Relaxed structures: amorphous La0.8Zr0.2O1.6 on GaN

The learned potential PET-MAD made the insulator by melting and quenching. DFT then relaxed each cell, the stacks only partly.

A periodic stack with two interfaces, and hydrogen caps where the channel is cut (Ga120H18La28N120O65Zr7), relaxed in r2SCAN:
358
Lattice="9.5674 5.5237 0 -9.5674 5.5237 0 0 0 46.6067" pbc="T T T"
Ga -6.346 5.545 0.017
Ga -3.194 5.492 0.025
Ga -4.757 8.247 0.018
Ga -1.624 8.286 0.102
Ga 1.582 8.297 0.397
N -3.19 1.843 0.529
N -0.005 1.807 0.628
N -1.581 4.598 0.633
N 1.556 4.578 0.607
N 4.767 4.61 0.598
N 3.182 7.322 0.577
N -7.959 4.622 0.672
N -4.792 4.572 0.661
N 7.971 4.605 0.68
N -3.176 7.321 0.699
N -6.365 7.359 0.681
N -0.01 7.37 0.699
Ga -3.181 1.843 2.525
Ga -0.004 1.844 2.568
Ga 3.191 1.847 2.599
Ga -7.972 4.634 2.636
Ga -4.782 4.599 2.59
Ga -1.593 4.598 2.57
Ga 1.589 4.598 2.556
Ga 4.783 4.605 2.554
Ga 7.97 4.612 2.602
Ga 3.216 7.342 2.598
Ga -3.195 7.355 2.614
Ga -0.021 7.35 2.651
N 0 0 3.237
N -4.784 2.762 3.237
N -1.595 2.762 3.237
N 1.595 2.762 3.237
N 4.784 2.762 3.237
N -6.378 5.524 3.237
N -3.189 5.524 3.237
N 0 5.524 3.237
N 3.189 5.524 3.237
N 6.378 5.524 3.237
N -1.595 8.286 3.237
N 1.595 8.286 3.237
Ga 0 0 5.194
Ga -4.784 2.762 5.194
Ga -1.595 2.762 5.194
Ga 1.595 2.762 5.194
Ga 4.784 2.762 5.194
Ga -6.378 5.524 5.194
Ga -3.189 5.524 5.194
Ga 0 5.524 5.194
Ga 3.189 5.524 5.194
Ga 6.378 5.524 5.194
Ga -1.595 8.286 5.194
Ga 1.595 8.286 5.194
N -3.189 1.841 5.834
N 0 1.841 5.834
N 3.189 1.841 5.834
N -7.973 4.603 5.834
N -4.784 4.603 5.834
N -1.595 4.603 5.834
N 1.595 4.603 5.834
N 4.784 4.603 5.834
N 7.973 4.603 5.834
N -3.189 7.365 5.834
N 0 7.365 5.834
N 3.189 7.365 5.834
Ga -3.189 1.841 7.792
Ga 0 1.841 7.792
Ga 3.189 1.841 7.792
Ga -7.973 4.603 7.792
Ga -4.784 4.603 7.792
Ga -1.595 4.603 7.792
Ga 1.595 4.603 7.792
Ga 4.784 4.603 7.792
Ga 7.973 4.603 7.792
Ga -3.189 7.365 7.792
Ga 0 7.365 7.792
Ga 3.189 7.365 7.792
N 0 0 8.432
N -4.784 2.762 8.432
N -1.595 2.762 8.432
N 1.595 2.762 8.432
N 4.784 2.762 8.432
N -6.378 5.524 8.432
N -3.189 5.524 8.432
N 0 5.524 8.432
N 3.189 5.524 8.432
N 6.378 5.524 8.432
N -1.595 8.286 8.432
N 1.595 8.286 8.432
Ga 0 0 10.389
Ga -4.784 2.762 10.389
Ga -1.595 2.762 10.389
Ga 1.595 2.762 10.389
Ga 4.784 2.762 10.389
Ga -6.378 5.524 10.389
Ga -3.189 5.524 10.389
Ga 0 5.524 10.389
Ga 3.189 5.524 10.389
Ga 6.378 5.524 10.389
Ga -1.595 8.286 10.389
Ga 1.595 8.286 10.389
N -3.189 1.841 11.029
N 0 1.841 11.029
N 3.189 1.841 11.029
N -7.973 4.603 11.029
N -4.784 4.603 11.029
N -1.595 4.603 11.029
N 1.595 4.603 11.029
N 4.784 4.603 11.029
N 7.973 4.603 11.029
N -3.189 7.365 11.029
N 0 7.365 11.029
N 3.189 7.365 11.029
H -3.189 1.841 12.049
H 0 1.841 12.049
H 3.189 1.841 12.049
H -7.973 4.603 12.049
H -1.595 4.603 12.049
H 4.784 4.603 12.049
H -3.189 7.365 12.049
H 0 7.365 12.049
H 3.189 7.365 12.049
H -3.189 1.841 16.009
H 0 1.841 16.009
H 3.189 1.841 16.009
H -7.973 4.603 16.009
H -1.595 4.603 16.009
H 4.784 4.603 16.009
H -3.189 7.365 16.009
H 0 7.365 16.009
H 3.189 7.365 16.009
N -3.189 1.841 17.029
N 0 1.841 17.029
N 3.189 1.841 17.029
N -7.973 4.603 17.029
N -4.784 4.603 17.029
N -1.595 4.603 17.029
N 1.595 4.603 17.029
N 4.784 4.603 17.029
N 7.973 4.603 17.029
N -3.189 7.365 17.029
N 0 7.365 17.029
N 3.189 7.365 17.029
Ga 0 0 17.669
Ga -4.784 2.762 17.669
Ga -1.595 2.762 17.669
Ga 1.595 2.762 17.669
Ga 4.784 2.762 17.669
Ga -6.378 5.524 17.669
Ga -3.189 5.524 17.669
Ga 0 5.524 17.669
Ga 3.189 5.524 17.669
Ga 6.378 5.524 17.669
Ga -1.595 8.286 17.669
Ga 1.595 8.286 17.669
N 0 0 19.626
N -4.784 2.762 19.626
N -1.595 2.762 19.626
N 1.595 2.762 19.626
N 4.784 2.762 19.626
N -6.378 5.524 19.626
N -3.189 5.524 19.626
N 0 5.524 19.626
N 3.189 5.524 19.626
N 6.378 5.524 19.626
N -1.595 8.286 19.626
N 1.595 8.286 19.626
Ga -3.189 1.841 20.266
Ga 0 1.841 20.266
Ga 3.189 1.841 20.266
Ga -7.973 4.603 20.266
Ga -4.784 4.603 20.266
Ga -1.595 4.603 20.266
Ga 1.595 4.603 20.266
Ga 4.784 4.603 20.266
Ga 7.973 4.603 20.266
Ga -3.189 7.365 20.266
Ga 0 7.365 20.266
Ga 3.189 7.365 20.266
N -3.189 1.841 22.223
N 0 1.841 22.223
N 3.189 1.841 22.223
N -7.973 4.603 22.223
N -4.784 4.603 22.223
N -1.595 4.603 22.223
N 1.595 4.603 22.223
N 4.784 4.603 22.223
N 7.973 4.603 22.223
N -3.189 7.365 22.223
N 0 7.365 22.223
N 3.189 7.365 22.223
Ga 0 0 22.863
Ga -4.784 2.762 22.863
Ga -1.595 2.762 22.863
Ga 1.595 2.762 22.863
Ga 4.784 2.762 22.863
Ga -6.378 5.524 22.863
Ga -3.189 5.524 22.863
Ga 0 5.524 22.863
Ga 3.189 5.524 22.863
Ga 6.378 5.524 22.863
Ga -1.595 8.286 22.863
Ga 1.595 8.286 22.863
N 0 0 24.82
N -4.784 2.762 24.82
N -1.595 2.762 24.82
N 1.595 2.762 24.82
N 4.784 2.762 24.82
N -6.378 5.524 24.82
N -3.189 5.524 24.82
N 0 5.524 24.82
N 3.189 5.524 24.82
N 6.378 5.524 24.82
N -1.595 8.286 24.82
N 1.595 8.286 24.82
Ga 4.773 4.595 25.408
Ga -6.364 7.344 25.432
Ga -3.184 7.365 25.445
Ga -1.574 10.115 25.392
Ga -0.02 1.824 25.455
Ga -3.187 1.872 25.466
Ga -4.787 4.605 25.487
Ga -1.605 4.605 25.527
Ga 1.585 4.638 25.465
Ga -0.011 7.377 25.529
Ga 3.194 7.386 25.509
Ga 1.603 10.115 25.492
N 4.801 4.608 27.346
N 8.006 4.628 27.3
N -3.216 7.393 27.348
N 0.021 1.809 27.432
N -4.807 4.614 27.41
N -6.384 7.349 27.39
N 1.608 10.089 27.425
N -3.141 1.857 27.458
N -1.649 4.591 27.497
N 1.569 4.661 27.484
N -0.078 7.412 27.503
N 3.222 7.399 27.455
Ga 1.605 2.786 27.718
Ga 6.417 5.514 27.689
Ga 4.789 2.771 28.01
Ga -6.398 5.492 28.113
Ga -3.269 5.593 28.072
Ga 3.254 5.559 28.067
Ga -1.732 8.378 28.105
Ga 0.014 10.973 28.079
Ga -1.533 2.741 28.22
Ga -4.726 2.801 28.174
Ga -0.11 5.575 28.194
Ga 1.583 8.263 28.158
O 4.518 2.859 29.782
O 3.559 5.497 29.838
O -3.519 5.96 29.85
O -2.318 8.988 29.751
O -0.072 10.662 29.85
O -1.151 2.674 30.008
O -4.38 3.001 29.951
O -6.446 5.531 29.954
O -0.264 5.61 30.02
O 1.6 8.059 29.989
Zr -5.135 6.801 31.046
La -2.277 4.468 31.145
La 5.454 4.632 31.136
La 1.745 5.782 31.223
La 0.538 1.211 31.328
La -0.558 8.679 31.289
La 3.415 8.959 31.336
O 2.584 2.036 31.721
O -4.616 5.169 32.235
O 4.007 6.414 32.367
O -4.563 8.269 32.476
O 1.027 10.122 32.535
O -1.708 6.889 32.716
O 7.267 4.719 32.772
O 1.059 7.485 32.781
O -2.29 3.376 33.249
O 1.271 4.656 33.201
O 0.373 1.717 33.623
La 2.519 2.856 33.842
O 3.39 8.819 33.828
La -1.761 1.199 34.138
La -2.988 8.183 34.155
Zr 1.363 9.058 34.169
La -0.204 6.076 34.323
Zr 3.808 6.612 34.311
La -4.06 4.364 34.386
O 4.038 4.664 34.798
O -0.518 8.532 35.007
O 5.467 7.462 35.172
O 2.028 7.082 35.317
O -2.464 6.057 35.373
O -5.372 7.225 35.54
O -7.974 4.746 35.979
O 7.974 6.059 36.447
O -5.176 4.659 36.558
Zr -6.659 6.209 36.722
La 4.198 3.948 37.03
La -0.681 9.607 37.144
O 2.18 2.54 37.219
La 3.058 8.257 37.154
O -3.122 8.664 37.426
La -3.363 6.086 37.469
La -3.13 1.883 37.619
O 4.247 6.2 37.608
O -2.48 4.055 38.054
O 1.304 8.62 38.566
O -6.139 6.148 38.683
O 4.457 8.45 39.184
O 4.06 3.875 39.561
O -2.251 6.681 39.621
O -1.07 9.721 39.592
La 2.012 2.453 39.77
O 6.655 6.246 39.783
O -0.521 2.474 39.943
La -3.234 8.807 39.97
La 4.212 6.297 40.139
La -6.668 4.265 40.225
La -2.12 4.304 40.355
Zr -0.915 0.57 40.462
La 0.04 7.576 40.482
O -8.395 5.917 40.682
O 2.255 7.309 41.054
O -0.644 5.493 41.765
O 2.134 2.952 42.065
O -3.485 3.801 42.208
O -2.911 9.051 42.329
O 8.409 6.132 42.423
O -4.549 6.484 42.421
O -6.568 4.189 42.523
O 4.485 6.24 42.451
O -0.137 8.599 42.519
La 4.262 3.762 43.244
La -7.939 6.236 43.275
La -2.168 6.742 43.335
La -3.127 1.818 43.441
La 2.636 7.402 43.36
La 0.402 4.043 43.515
Zr -4.831 4.866 43.483
Zr -1.387 9.846 43.594
O 2.927 5.374 44.642
O -1.372 2.866 44.67
O 6.617 5.352 44.706
O -0.092 5.852 44.748
O 4.582 8.342 44.658
O 1.654 2.533 44.778
O -3.299 5.35 44.807
O -6.335 5.477 44.812
O 0.094 10.742 44.774
O -4.577 8.146 44.855
O -1.583 8.332 44.898
Ga -4.803 2.777 46.523
Ga -1.544 2.779 46.501
Ga 3.139 5.44 46.477
Ga 6.389 5.477 46.543
Ga 1.61 2.705 46.592
Ga -0.021 5.556 46.56
Ga -0.011 11.024 46.593

A periodic stack with two interfaces, and hydrogen caps where the channel is cut (Ga120H18La28N120O65Zr7), relaxed in r2SCAN:
358
Lattice="9.5674 5.5237 0 -9.5674 5.5237 0 0 0 46.2139" pbc="T T T"
Ga 1.625 2.83 0.006
Ga -3.176 5.504 0.006
Ga -1.613 8.292 0.375
Ga 1.606 8.295 0.445
N -0.011 1.784 0.508
N -3.236 1.914 0.575
N -1.562 4.589 0.632
N 4.808 4.601 0.623
N -4.824 4.682 0.642
N 1.601 4.683 0.642
N 3.191 1.874 0.652
N -7.972 4.615 0.707
N 7.95 4.608 0.709
N -3.2 7.359 0.652
N -0.007 7.372 0.7
N 3.197 7.368 0.69
Ga -0.006 1.84 2.517
Ga -3.191 1.862 2.538
Ga 3.191 1.846 2.57
Ga -7.968 4.638 2.643
Ga -4.795 4.613 2.567
Ga -1.589 4.592 2.562
Ga 1.599 4.616 2.57
Ga 4.788 4.597 2.556
Ga 7.968 4.629 2.643
Ga 3.221 7.346 2.635
Ga -3.22 7.352 2.618
Ga -0.004 7.342 2.683
N 0 0 3.237
N -4.784 2.762 3.237
N -1.595 2.762 3.237
N 1.595 2.762 3.237
N 4.784 2.762 3.237
N -6.378 5.524 3.237
N -3.189 5.524 3.237
N 0 5.524 3.237
N 3.189 5.524 3.237
N 6.378 5.524 3.237
N -1.595 8.286 3.237
N 1.595 8.286 3.237
Ga 0 0 5.194
Ga -4.784 2.762 5.194
Ga -1.595 2.762 5.194
Ga 1.595 2.762 5.194
Ga 4.784 2.762 5.194
Ga -6.378 5.524 5.194
Ga -3.189 5.524 5.194
Ga 0 5.524 5.194
Ga 3.189 5.524 5.194
Ga 6.378 5.524 5.194
Ga -1.595 8.286 5.194
Ga 1.595 8.286 5.194
N -3.189 1.841 5.835
N 0 1.841 5.835
N 3.189 1.841 5.835
N -7.973 4.603 5.835
N -4.784 4.603 5.835
N -1.595 4.603 5.835
N 1.595 4.603 5.835
N 4.784 4.603 5.835
N 7.973 4.603 5.835
N -3.189 7.365 5.835
N 0 7.365 5.835
N 3.189 7.365 5.835
Ga -3.189 1.841 7.792
Ga 0 1.841 7.792
Ga 3.189 1.841 7.792
Ga -7.973 4.603 7.792
Ga -4.784 4.603 7.792
Ga -1.595 4.603 7.792
Ga 1.595 4.603 7.792
Ga 4.784 4.603 7.792
Ga 7.973 4.603 7.792
Ga -3.189 7.365 7.792
Ga 0 7.365 7.792
Ga 3.189 7.365 7.792
N 0 0 8.432
N -4.784 2.762 8.432
N -1.595 2.762 8.432
N 1.595 2.762 8.432
N 4.784 2.762 8.432
N -6.378 5.524 8.432
N -3.189 5.524 8.432
N 0 5.524 8.432
N 3.189 5.524 8.432
N 6.378 5.524 8.432
N -1.595 8.286 8.432
N 1.595 8.286 8.432
Ga 0 0 10.389
Ga -4.784 2.762 10.389
Ga -1.595 2.762 10.389
Ga 1.595 2.762 10.389
Ga 4.784 2.762 10.389
Ga -6.378 5.524 10.389
Ga -3.189 5.524 10.389
Ga 0 5.524 10.389
Ga 3.189 5.524 10.389
Ga 6.378 5.524 10.389
Ga -1.595 8.286 10.389
Ga 1.595 8.286 10.389
N -3.189 1.841 11.029
N 0 1.841 11.029
N 3.189 1.841 11.029
N -7.973 4.603 11.029
N -4.784 4.603 11.029
N -1.595 4.603 11.029
N 1.595 4.603 11.029
N 4.784 4.603 11.029
N 7.973 4.603 11.029
N -3.189 7.365 11.029
N 0 7.365 11.029
N 3.189 7.365 11.029
H -3.189 1.841 12.049
H 0 1.841 12.049
H 3.189 1.841 12.049
H -7.973 4.603 12.049
H -1.595 4.603 12.049
H 4.784 4.603 12.049
H -3.189 7.365 12.049
H 0 7.365 12.049
H 3.189 7.365 12.049
H -3.189 1.841 16.009
H 0 1.841 16.009
H 3.189 1.841 16.009
H -7.973 4.603 16.009
H -1.595 4.603 16.009
H 4.784 4.603 16.009
H -3.189 7.365 16.009
H 0 7.365 16.009
H 3.189 7.365 16.009
N -3.189 1.841 17.029
N 0 1.841 17.029
N 3.189 1.841 17.029
N -7.973 4.603 17.029
N -4.784 4.603 17.029
N -1.595 4.603 17.029
N 1.595 4.603 17.029
N 4.784 4.603 17.029
N 7.973 4.603 17.029
N -3.189 7.365 17.029
N 0 7.365 17.029
N 3.189 7.365 17.029
Ga 0 0 17.669
Ga -4.784 2.762 17.669
Ga -1.595 2.762 17.669
Ga 1.595 2.762 17.669
Ga 4.784 2.762 17.669
Ga -6.378 5.524 17.669
Ga -3.189 5.524 17.669
Ga 0 5.524 17.669
Ga 3.189 5.524 17.669
Ga 6.378 5.524 17.669
Ga -1.595 8.286 17.669
Ga 1.595 8.286 17.669
N 0 0 19.626
N -4.784 2.762 19.626
N -1.595 2.762 19.626
N 1.595 2.762 19.626
N 4.784 2.762 19.626
N -6.378 5.524 19.626
N -3.189 5.524 19.626
N 0 5.524 19.626
N 3.189 5.524 19.626
N 6.378 5.524 19.626
N -1.595 8.286 19.626
N 1.595 8.286 19.626
Ga -3.189 1.841 20.266
Ga 0 1.841 20.266
Ga 3.189 1.841 20.266
Ga -7.973 4.603 20.266
Ga -4.784 4.603 20.266
Ga -1.595 4.603 20.266
Ga 1.595 4.603 20.266
Ga 4.784 4.603 20.266
Ga 7.973 4.603 20.266
Ga -3.189 7.365 20.266
Ga 0 7.365 20.266
Ga 3.189 7.365 20.266
N -3.189 1.841 22.223
N 0 1.841 22.223
N 3.189 1.841 22.223
N -7.973 4.603 22.223
N -4.784 4.603 22.223
N -1.595 4.603 22.223
N 1.595 4.603 22.223
N 4.784 4.603 22.223
N 7.973 4.603 22.223
N -3.189 7.365 22.223
N 0 7.365 22.223
N 3.189 7.365 22.223
Ga 0 0 22.863
Ga -4.784 2.762 22.863
Ga -1.595 2.762 22.863
Ga 1.595 2.762 22.863
Ga 4.784 2.762 22.863
Ga -6.378 5.524 22.863
Ga -3.189 5.524 22.863
Ga 0 5.524 22.863
Ga 3.189 5.524 22.863
Ga 6.378 5.524 22.863
Ga -1.595 8.286 22.863
Ga 1.595 8.286 22.863
N 0 0 24.82
N -4.784 2.762 24.82
N -1.595 2.762 24.82
N 1.595 2.762 24.82
N 4.784 2.762 24.82
N -6.378 5.524 24.82
N -3.189 5.524 24.82
N 0 5.524 24.82
N 3.189 5.524 24.82
N 6.378 5.524 24.82
N -1.595 8.286 24.82
N 1.595 8.286 24.82
Ga 3.162 1.836 25.438
Ga 4.786 4.635 25.448
Ga 7.951 4.601 25.417
Ga -3.173 7.355 25.393
Ga -3.184 1.844 25.502
Ga -0.007 1.878 25.459
Ga -4.766 4.596 25.472
Ga -1.603 4.591 25.507
Ga 1.594 4.591 25.517
Ga 0.015 7.352 25.464
Ga 3.189 7.358 25.503
Ga 1.615 10.111 25.455
N -3.158 7.409 27.319
N 3.178 1.841 27.399
N -0.015 1.862 27.415
N -4.726 4.6 27.386
N 4.804 4.617 27.413
N 7.969 4.613 27.357
N 0.03 7.325 27.393
N 3.169 7.325 27.45
N 6.377 7.336 27.431
N 1.577 4.522 27.468
N -7.947 4.601 27.475
N -1.63 4.562 27.46
Ga -0.011 0.017 27.692
Ga -4.781 8.284 27.666
Ga -0.023 5.464 28.047
Ga -1.551 8.293 27.959
Ga -6.271 5.53 28.053
Ga 6.393 5.532 28.149
Ga -3.168 5.6 28.096
Ga 1.599 8.245 28.121
Ga 4.784 8.27 28.067
Ga -1.635 2.718 28.21
Ga 1.59 2.688 28.243
Ga 3.166 5.455 28.153
O -1.383 8.389 29.744
O -6.084 5.571 29.832
O -3.252 6.18 29.812
O 3.212 5.176 29.922
O 6.561 5.347 29.942
O -0.188 5.483 29.884
O 4.736 8.292 29.858
O 1.436 2.214 29.997
O -1.607 2.455 30.018
O 1.464 8.316 29.991
Zr -0.123 7.215 30.885
La -7.908 5.124 31.001
La -3.296 8.547 31.125
La -4.211 4.625 31.162
La 3.545 6.895 31.344
Zr 7.488 6.512 31.435
La 0.546 3.762 31.525
O -0.465 10.736 31.858
O 1.227 6.352 32.1
O -6.332 4.034 32.292
O 5.786 7.101 32.32
O -1.428 7.638 32.352
O -0.974 2.32 32.749
O 6.564 4.698 32.746
O -4.281 7.174 32.677
O -2.784 4.663 32.983
O 2.158 3.999 33.164
O 3.555 6.546 33.871
La -0.879 9.391 33.958
La 3.543 2.503 34.167
O -0.26 4.84 34.214
Zr 5.62 5.837 34.178
Zr 1.48 5.908 34.162
Zr -3.035 6.277 34.213
Zr -1.787 3.372 34.304
La -5.953 3.475 34.464
O 1.126 7.919 34.499
O -3.652 2.307 34.888
O -4.943 5.892 34.864
O 4.662 4.247 35.177
O -2.216 7.874 35.178
O 7.319 5.379 35.297
O -2.558 4.915 35.677
O -7.475 4.793 35.768
O -1.049 2.65 36.06
O 1.614 5.779 36.293
O 2.659 2.255 36.359
La 0.44 1.079 37.047
La 1.505 8.296 36.98
La -2.688 9.294 37.03
La -5.613 5.739 37.074
La -3.261 2.196 37.223
La 3.221 4.395 37.241
La -0.639 4.821 37.191
O -5.529 3.272 37.36
O -0.357 9.553 37.38
O 5.271 5.545 37.664
O -4.415 7.526 38.158
O 0.582 3.165 38.529
O -1.457 0.965 38.622
O -2.514 4.008 38.633
O -7.559 5.761 38.714
O -0.598 6.371 39.003
O 1.748 8.102 39.3
O 3.22 4.58 39.72
O -2.244 9.096 39.712
La 2.864 2.165 39.843
La -2.825 6.755 39.829
La -0.032 9.898 39.814
La 5.589 5.162 39.994
La 3.875 8.665 39.999
La -1.315 2.736 40.144
La 1.057 6.274 40.649
O 5.855 7.453 40.689
O -4.695 7.513 41.143
O -6.321 4.567 41.639
O 8.69 5.845 41.693
O -0.105 4.272 41.807
O -2.718 5.353 41.792
O 3.064 7.226 41.778
O 0.123 8.376 41.802
O 2.118 2.075 41.91
O 5.518 4.834 42.243
La -4.872 6.025 42.937
La -1.841 9.653 42.908
La 3.402 3.893 42.964
La 5.351 7.014 43.091
La 2.08 8.903 43.178
La 0.535 1.469 43.331
Zr -1.41 4.81 43.27
O -1.511 2.956 44.199
O -4.723 8.141 44.312
O -5.299 3.09 44.398
O 1.695 3.129 44.449
O -3.081 5.463 44.426
O -6.85 5.626 44.359
O 3.55 5.741 44.378
O 6.832 5.693 44.449
O -0.19 5.963 44.374
O 0.007 10.237 44.417
Ga -1.614 2.77 46.071
Ga 4.774 2.766 46.122
Ga 0.008 5.541 46.137
Ga 3.224 5.544 46.139
Ga -6.431 5.584 46.129
Ga -0.019 10.911 46.148
Ga -4.861 2.872 46.156
Ga 6.375 5.56 46.186
